Relaxed structures: amorphous Ti45Ta38Ba17 oxide

A learned potential made each cell by melting and quenching, and DFT then relaxed it at 0 K.

A cell of the glass, with its volume free (Ba6O66Ta12Ti15), relaxed in r2SCAN+rVV10:
99
Lattice="11.0671 0 0 0 11.0671 0 0 0 11.0671" pbc="T T T"
O 1.249 10.437 0.018
O 5.062 9.838 0.078
O 9.567 5.625 0.205
O 7.525 9.156 0.156
O 3.794 3.5 0.327
O 6.019 5.864 0.313
Ti 3.046 10.003 0.428
Ti 10.998 0.699 0.633
O 10.702 2.556 0.573
Ta 6.666 10.953 0.596
O 8.161 3.196 0.66
Ta 6.177 7.799 0.704
Ba 2.713 5.966 0.866
O 3.335 0.864 0.998
Ti 9.558 4.14 1.316
Ba 9.899 8.169 1.438
O 9.661 10.935 1.49
Ba 5.922 3.554 1.84
O 4.724 7.783 1.893
O 7.45 7.141 2.041
O 6.972 1.121 2.055
O 0.833 0.736 2.215
O 0.282 4.476 2.241
O 2.863 9.908 2.246
O 1.417 7.669 2.345
O 6.338 9.825 2.348
O 8.642 4.785 2.779
Ta 2.834 0.791 2.966
Ti 10.257 0.071 3.307
O 4.608 0.795 3.5
O 2.398 2.585 3.463
Ti 5.339 8.697 3.562
O 10.952 9.459 3.562
Ta 1.338 4.138 3.717
O 2.636 5.382 3.677
Ta 1.813 8.829 3.68
Ta 6.735 0.32 3.821
Ta 7.761 6.212 3.78
O 9.335 7.336 3.964
O 8.566 10.911 3.991
O 6.341 4.646 4.132
O 6.133 7.288 4.296
O 3.671 8.589 4.318
O 10.854 1.358 4.463
O 2.073 10.891 4.496
O 6.671 1.823 4.9
O 5.951 9.991 4.871
O 1.254 7.868 5.202
O 0.319 4.298 5.298
Ti 10.377 8.133 5.357
Ti 6.395 3.633 5.613
O 7.926 5.947 5.68
Ba 3.894 6.686 5.907
Ti 0.336 0.475 5.977
O 4.589 2.842 6.019
O 10.804 9.922 6.072
O 8.19 3.515 6.217
O 10.53 6.557 6.312
Ba 4.303 0.295 6.453
O 8.802 8.356 6.483
O 2.439 4.544 6.906
O 9.943 1.165 6.951
O 5.662 4.757 6.955
Ti 0.554 4.928 7.007
O 1.705 0.671 7.289
Ta 8.683 6.621 7.273
Ta 9.222 2.784 7.567
Ta 4.064 3.833 7.597
O 0.225 3.22 7.83
O 9.779 5.063 8.026
O 3.409 8.327 8.006
O 7.687 1.825 8.235
O 5.807 9.988 8.228
O 1.105 6.38 8.281
Ba 8.605 10.221 8.345
O 7.194 6.335 8.384
O 0.888 9.384 8.621
O 4.09 2.325 8.677
O 4.187 5.303 8.953
O 9.523 7.481 8.981
Ti 1.879 7.944 9.015
Ta 1.459 0.108 9.09
Ti 4.667 9.155 9.209
O 9.357 3.054 9.517
Ti 5.922 5.59 9.513
O 3.326 10.8 9.537
O 10.786 0.757 9.646
O 6.487 3.856 9.676
Ta 10.609 6.121 9.725
Ti 0.243 2.897 9.829
O 5.558 7.66 9.872
O 1.866 1.912 9.998
Ti 7.554 2.391 10.052
O 0.75 4.558 10.176
O 2.966 8.383 10.55
O 8.03 0.573 10.556
Ti 3.823 2.009 10.57
O 0.673 7.321 10.586
O 5.72 1.46 10.826

A cell of the glass, with its volume free (Ba5O65Ta12Ti15), relaxed in r2SCAN+rVV10:
97
Lattice="10.8974 0 0 0 10.8974 0 0 0 10.8974" pbc="T T T"
O 5.54 9.446 0.038
Ta 3.442 1.128 0.341
O 3.181 3.006 0.299
Ti 3.824 8.616 0.286
O 9.499 1.938 0.784
O 4.636 6.643 0.868
O 10.407 6.603 0.942
O 0.316 10.635 0.869
O 7.614 10.77 0.881
O 5.25 0.853 1.002
O 2.301 7.92 1.226
Ti 9.405 0.007 1.406
O 0.285 4.045 1.42
O 7.322 5.559 1.504
Ta 8.553 7.18 1.599
Ta 0.651 8.637 1.609
O 9.494 8.956 1.672
O 2.794 0.809 2.019
O 6.972 8.208 2.037
Ti 5.993 9.903 1.982
Ba 6.882 2.712 2.181
O 4.353 9.218 2.223
Ta 10.369 2.632 2.414
Ta 5.613 6 2.52
O 4.907 4.354 2.649
Ba 2.325 4.982 2.892
O 9.526 0.834 2.956
O 0.601 7.457 3.148
O 1.09 9.908 3.064
O 1.04 2.17 3.215
O 5.951 0.434 3.327
O 8.923 6.781 3.395
O 9.37 3.778 3.496
O 4.124 6.888 3.467
Ta 2.047 0.46 3.779
O 6.597 6.085 4.108
O 3.371 2.034 4.226
Ti 4.312 8.594 4.198
O 6.052 8.83 4.313
O 3.569 10.387 4.519
Ti 7.574 7.701 4.666
Ta 5.035 1.17 4.843
Ti 10.704 7.859 4.752
O 9.16 8.811 4.908
O 6.084 2.751 5.045
Ti 9.915 4.577 5.168
O 2.95 4.361 5.376
O 1.327 0.987 5.48
O 8.398 1.461 5.466
O 10.612 6.213 5.522
O 0.335 3.492 5.613
O 1.049 8.937 5.641
Ta 2.235 2.769 5.948
O 3.797 7.982 5.875
O 8.342 4.375 6.065
O 5.809 0.063 6.158
Ba 5.159 5.479 6.255
O 7.221 7.256 6.275
Ta 7.617 2.674 6.498
O 3.82 1.626 6.591
Ba 10.078 10.88 6.61
Ti 2.487 8.83 6.856
O 6.058 2.307 7.617
O 1.81 7.355 7.649
Ti 4.851 0.466 7.707
O 3.755 9.968 7.743
O 1.981 3.08 7.775
O 9.683 8.527 7.812
O 8.863 2.334 7.986
O 1.153 9.805 8.266
Ba 7.169 8.371 8.481
Ta 0.268 7.919 8.648
O 7.052 4.345 8.655
O 6.519 10.748 8.678
O 4.037 4.168 8.928
O 10.594 6.159 9.089
O 5.712 6.36 9.172
Ti 5.776 3.157 9.252
O 10.21 0.664 9.497
O 4.724 1.37 9.549
Ti 2.153 3.307 9.565
Ti 9.393 2.358 9.705
O 0.187 3.321 9.713
O 3.459 7.522 9.73
O 1.926 1.372 9.852
Ti 0.912 10.672 9.898
Ta 4.205 5.795 10.07
O 7.248 2.098 10.2
O 1.939 5.135 10.326
Ti 7.317 5.32 10.268
Ti 6.384 0.43 10.354
O 0.388 8.674 10.4
O 8.98 4.348 10.497
O 8.064 6.982 10.495
Ta 10.836 5.106 10.648
O 2.863 10.16 10.682
O 5.718 4.374 10.81

A cell of the glass, with its volume free (Ba6O64Ta12Ti14), relaxed in r2SCAN+rVV10:
96
Lattice="10.9805 0 0 0 10.9805 0 0 0 10.9805" pbc="T T T"
O 0.228 8.018 0.098
O 6.048 2.07 0.171
O 5.157 7.159 0.229
O 8.485 7.687 0.203
O 8.456 0.779 0.417
O 8.289 3.602 0.457
O 0.443 1.159 1.099
O 5.594 4.707 1.056
Ta 6.744 3.245 1.413
Ti 1.649 8.027 1.433
O 2.989 5.011 1.725
O 1.769 9.792 1.708
Ta 4.543 6.308 1.992
O 10.031 10.056 2.084
Ti 8.896 0.457 2.156
O 3.419 7.755 2.158
O 4.78 0.299 2.631
O 7.505 10.265 2.585
Ti 0.693 10.856 2.645
Ba 8.865 7.774 2.715
O 7.363 1.887 2.775
Ba 0.807 3.395 2.761
O 6.22 6.928 2.868
O 0.807 7.457 2.912
O 2.032 1.07 3.118
O 6.934 4.332 3.31
O 10.027 1.352 3.407
O 10.276 5.422 3.485
Ti 6.292 0.302 3.578
Ti 3.66 1.353 3.76
O 3.387 3.153 3.79
O 4.288 5.743 3.863
O 5.524 1.862 4.488
Ta 0.395 6.396 4.534
O 0.372 10.401 4.537
Ti 6.954 3.012 4.569
Ta 6.261 6.059 4.61
O 1.75 5.061 4.688
O 8.023 6.518 4.961
O 10.219 7.993 5.112
O 5.931 10.28 5.058
Ti 10.039 1.082 5.342
O 8.076 1.403 5.251
Ta 3.539 4.431 5.275
O 3.49 0.583 5.472
O 0.842 1.867 5.521
O 5.502 4.395 5.476
O 1.743 7.93 5.718
O 5.426 7.367 5.758
O 7.765 3.81 6.033
Ti 0.269 9.339 6.032
O 10.452 5.785 6.21
O 8.007 8.711 6.432
O 9.777 10.63 6.469
O 3.168 3.038 6.565
O 3.346 5.809 6.63
Ta 5.167 10.973 6.647
Ti 3.254 7.611 6.689
Ta 2.11 1.332 6.769
Ta 9.11 7.07 6.753
O 9.816 2.263 6.862
O 4.106 9.315 6.991
O 6.066 1.653 7.106
O 1.528 10.445 7.13
Ta 7.951 2.316 7.192
Ti 6.398 8.047 7.311
O 7.382 6.433 7.379
O 10.269 8.493 7.607
O 6.417 10.065 7.771
O 3.747 0.577 8.044
Ti 8.599 9.966 7.994
Ba 0.121 4.312 8.127
O 1.491 2.058 8.411
O 2.501 7.971 8.37
O 5.181 7.248 8.49
O 8.198 0.84 8.607
Ti 2.871 9.876 8.648
O 9.603 6.451 8.747
O 7.797 3.349 8.812
O 7.799 8.498 8.911
Ba 4.647 2.88 9.014
O 3.541 5.205 9.48
O 9.685 9.953 9.529
Ti 3.917 7.346 9.828
O 10.335 2.237 9.879
Ba 7.168 5.819 9.901
Ta 9.775 8.067 9.885
O 4.011 9.263 9.937
O 1.797 10.825 9.886
Ti 8.578 2.069 10.12
Ta 1.124 1.514 10.366
O 0.577 4.751 10.728
O 2.482 2.794 10.834
Ta 2.369 4.881 10.93
O 2.437 6.887 10.968
Ba 6.411 9.795 10.952

A cell of the glass, with its volume free (Ba5O68Ta14Ti14), relaxed in r2SCAN+rVV10:
101
Lattice="11.1208 0 0 0 11.1208 0 0 0 11.1208" pbc="T T T"
O 7.955 9.562 0.013
O 7.482 2.9 0.146
Ta 2.284 1.918 0.314
O 0.59 1.017 0.426
O 7.018 7.154 0.601
O 5.772 9.961 1.007
Ti 10.652 10.745 0.992
O 9.124 0.711 1.155
O 0.354 5.353 1.214
Ti 5.66 5.819 1.157
O 3.549 0.981 1.491
Ti 2.132 6.041 1.494
O 9.653 3.5 1.618
Ta 8.158 2.149 1.746
O 1.804 3.135 1.723
O 3.915 5.627 1.662
Ta 7.264 8.715 1.677
O 1.945 7.784 1.799
O 1.017 10.129 1.901
O 6.434 1.422 2.111
O 9.227 9.234 2.131
Ti 5.157 0.167 2.345
O 6.725 4.941 2.38
Ta 0.176 3.949 2.467
O 5.576 7.439 2.546
O 3.712 9.737 2.769
Ti 1.903 9.19 3.129
O 7.928 7.434 3.226
O 1.838 5.138 3.346
O 6.375 9.756 3.272
O 0.244 2.088 3.415
O 10.441 6.708 3.526
O 8.563 2.08 3.674
Ti 9.557 8.42 3.803
Ba 2.861 2.132 3.97
Ta 6.71 6.059 3.992
Ta 4.931 8.678 3.99
O 4.934 0.647 4.126
O 3.095 7.721 4.129
O 10.36 4.156 4.2
O 0.227 9.129 4.199
O 4.774 5.37 4.282
O 2.05 10.753 4.619
Ta 3.037 5.875 4.733
Ta 10.033 2.2 4.823
O 8.711 9.699 4.827
O 8.073 5.329 5.026
Ti 10.262 5.851 5.062
O 5.944 7.422 5.123
O 10.322 0.454 5.587
O 4.765 9.587 5.634
O 9.634 7.533 5.715
O 3.062 4.112 5.778
O 0.962 5.724 5.762
Ta 0.698 10.299 5.769
Ti 5.226 0.222 5.969
O 0.423 2.824 6.222
O 8.907 2.787 6.298
O 6.967 0.283 6.351
O 4.131 1.796 6.395
O 6.16 4.084 6.489
O 3.163 6.661 6.506
Ti 8.365 10.181 6.509
O 1.34 8.761 6.589
Ti 1.481 4.112 6.753
O 9.716 5.314 6.993
Ta 8.002 4.275 7.116
O 7.721 8.627 7.148
O 1.464 0.334 7.239
Ti 4.613 3.572 7.234
Ta 1.631 7.201 7.649
Ta 9.085 7.194 7.559
O 9.881 10.026 7.682
O 4.345 10.85 7.692
Ba 5.301 7.626 7.772
O 7.54 6.062 7.898
Ta 3.044 0.986 7.989
O 2.608 2.953 8.004
O 10.92 7.284 8.183
O 1.42 5.219 8.302
O 4.15 4.934 8.43
Ba 10.178 1.652 8.608
O 5.403 2.605 8.579
O 8.329 3.567 8.773
O 2.66 7.933 8.924
O 7.932 10.961 9.1
O 8.821 7.797 9.417
Ti 9.108 9.575 9.521
Ta 2.69 4.441 9.642
O 5.432 9.381 9.618
O 2.72 0.726 9.839
O 1.317 3.194 10.204
Ti 6.466 10.562 10.308
Ti 5.739 2.849 10.353
O 10.622 9.99 10.493
O 5.634 1.073 10.645
O 3.799 3.152 10.737
O 5.864 4.805 10.815
Ba 8.739 5.306 10.812
O 2.455 5.894 10.751
Ba 3.184 9.38 10.993

A cell of the glass, with its volume free (Ba6O66Ta12Ti15), relaxed in r2SCAN+rVV10:
99
Lattice="11.1899 0 0 0 11.1899 0 0 0 11.1899" pbc="T T T"
O 3.903 0.863 0.088
Ti 7.695 8.084 0.059
Ti 0.472 10.473 0.212
O 7.582 10.112 0.373
O 2.92 3.328 0.703
Ta 7.176 2.662 0.821
O 6.002 7.8 0.804
O 9.888 10.779 0.832
O 4.644 5.777 0.965
O 1.069 9.003 1.036
Ti 1.136 7.125 1.054
O 1.326 0.602 1.154
O 9.247 5.282 1.308
O 6.434 1.032 1.457
O 8.735 7.88 1.526
Ta 8.143 0.023 1.904
O 0.249 3.29 1.87
Ta 1.67 2.288 1.951
Ti 3.496 4.76 2.088
Ba 4.344 10.451 2.138
O 8.728 1.934 2.179
O 2.126 5.824 2.155
O 6.93 3.739 2.33
Ti 5.594 6.71 2.373
O 11.071 6.942 2.679
Ta 9.294 6.467 2.781
O 6.731 10.11 2.888
O 2.869 3.323 3.281
O 7.198 6.48 3.277
O 4.568 7.941 3.281
O 9.029 10.49 3.44
O 9.453 4.534 3.517
O 4.598 5.468 3.464
O 1.391 1.405 3.734
Ta 8.238 3.145 3.803
O 4.373 1.139 4.025
O 7.062 1.478 4.148
Ba 0.713 4.679 4.415
Ta 7.444 10.039 4.675
O 9.253 6.659 4.825
Ta 2.858 1.862 4.931
Ba 11.101 10.756 4.899
O 7.266 4.329 5.029
Ta 4.082 6.953 4.979
O 1.955 9.199 5.016
O 9.288 2.333 5.209
Ti 7.276 6.121 5.241
O 7.288 8.319 5.279
Ti 5.776 1.323 5.384
O 2.566 6.151 5.432
O 5.91 10.691 5.644
O 5.549 6.203 5.933
O 8.604 10.902 5.963
O 2.637 0.372 6.09
O 4.448 2.466 6.201
O 2.103 3.114 6.193
O 4.136 8.426 6.177
O 10.398 8.529 6.57
O 10.984 5.336 6.686
Ta 2.585 9.556 6.688
O 6.883 1.906 6.803
Ta 9.797 6.691 6.779
Ta 8.728 1.445 6.874
O 7.967 6.206 7.069
O 10.67 1.259 7.178
O 0.878 10.36 7.482
Ti 3.262 2.576 7.713
O 1.745 8.099 7.846
Ba 6.186 8.781 7.761
O 3.888 10.11 8.129
O 8.792 2.934 8.221
Ti 0.063 8.719 8.212
O 8.394 0.21 8.468
Ti 0.589 0.774 8.52
Ba 6.458 4.524 8.535
O 1.653 2.19 8.642
O 10.403 7.079 8.609
Ba 1.492 5.484 8.806
O 4.11 1.353 8.907
O 3.745 3.854 8.887
O 5.01 6.882 9.332
O 8.105 8.98 9.588
Ti 9.473 2.691 9.842
O 10.629 9.734 9.756
Ti 3.57 10.775 9.805
O 10.572 1.079 9.915
O 10.589 4.13 9.93
O 1.756 10.824 9.927
Ta 8.891 10.692 10.109
O 8.07 6.499 10.336
Ti 3.999 2.484 10.49
O 8.213 3.828 10.724
Ti 9.549 5.492 10.779
Ti 4.356 7.401 10.831
O 4.191 9.316 10.75
O 8.274 1.344 10.863
O 5.651 3.072 10.877
O 2.547 7.007 10.989
O 11.134 6.491 11.111

A cell of the glass, with its volume free (Ba5O65Ta12Ti15), relaxed in r2SCAN+rVV10:
97
Lattice="10.9858 0 0 0 10.9858 0 0 0 10.9858" pbc="T T T"
Ti 1.291 8.746 0.119
O 9.802 0.693 0.193
Ta 0.765 1.637 0.428
O 10.462 8.996 0.361
O 7.547 2.296 0.545
O 2.647 1.853 0.615
Ti 6.031 3.154 0.635
Ta 6.768 6.22 0.838
O 3.116 8.684 0.861
O 4.816 6.736 1.098
O 1.249 7.2 1.404
O 8.131 9.689 1.39
Ba 10.571 5.268 1.542
O 5.475 9.261 1.745
Ta 9.877 10.206 1.717
O 0.779 0.266 1.875
O 10.98 2.673 1.886
Ta 3.029 6.922 2.011
O 5.273 2.426 2.142
O 6.451 4.647 2.072
O 7.595 7.156 2.215
O 2.796 5.06 2.422
Ba 3.634 0.146 2.559
Ti 6.921 8.892 2.668
O 9.514 0.676 3.109
O 10.574 9.134 3.128
Ti 0.209 1.567 3.374
O 7.989 2.665 3.491
Ta 6.195 3.374 3.643
O 3.228 7.761 3.551
O 2.016 2.376 3.693
O 7.531 10.29 3.783
Ta 2.169 4.358 4.111
O 0.49 5.077 4.051
O 6.493 8.121 4.447
O 1.149 0.083 4.48
Ta 8.09 1.019 4.533
O 6.121 1.544 4.505
O 4.456 3.584 4.508
Ti 10.879 9.548 4.908
O 10.767 2.178 5.041
O 4.533 10.243 4.984
O 6.895 4.364 5.224
O 3.177 5.423 5.294
O 9.325 8.367 5.312
Ti 1.821 1.551 5.581
Ta 7.604 9.079 5.649
O 9.57 10.933 5.646
O 1.03 8.509 5.785
Ti 5.195 0.51 5.932
O 3.566 1.562 6.012
O 2.024 3.429 5.976
Ba 4.194 7.784 5.958
O 7.092 10.926 6.103
O 8.321 2.227 6.167
Ba 10.113 5.987 6.173
Ti 3.901 3.78 6.287
Ti 10.038 1.471 6.839
Ti 7.15 3.557 6.853
O 5.506 2.85 7.001
O 0.888 0.886 7.08
O 7.07 8.333 7.209
O 10.465 3.221 7.461
O 4.448 5.184 7.538
O 2.063 6.55 7.6
O 7.911 5.174 7.712
O 5.074 10.909 7.71
Ti 1.171 8.176 7.769
O 10.432 8.105 7.89
O 2.224 9.736 7.96
O 9.373 0.745 8.409
O 2.226 4.012 8.57
Ti 1.828 0.317 8.726
O 7.663 2.934 8.783
Ti 3.336 5.791 8.763
O 3.261 1.438 8.934
Ta 0.362 3.799 9.035
O 10.288 5.379 9.034
Ti 5.102 0.684 9.276
O 0.652 1.811 9.444
O 4.121 7.429 9.397
Ba 8.554 8.923 9.372
Ta 8.387 4.7 9.475
O 6.99 0.396 9.716
O 1.405 7.807 9.709
Ta 8.463 1.516 9.949
Ti 3.091 3.105 10.187
O 9.613 3.32 10.216
O 4.978 2.413 10.306
O 4.599 10.272 10.303
O 3.693 4.777 10.402
O 1.429 10.644 10.433
O 6.605 4.712 10.466
O 6.563 7.786 10.621
Ta 4.779 8.474 10.822
O 1.18 3.698 10.861
O 8.553 6.053 10.92
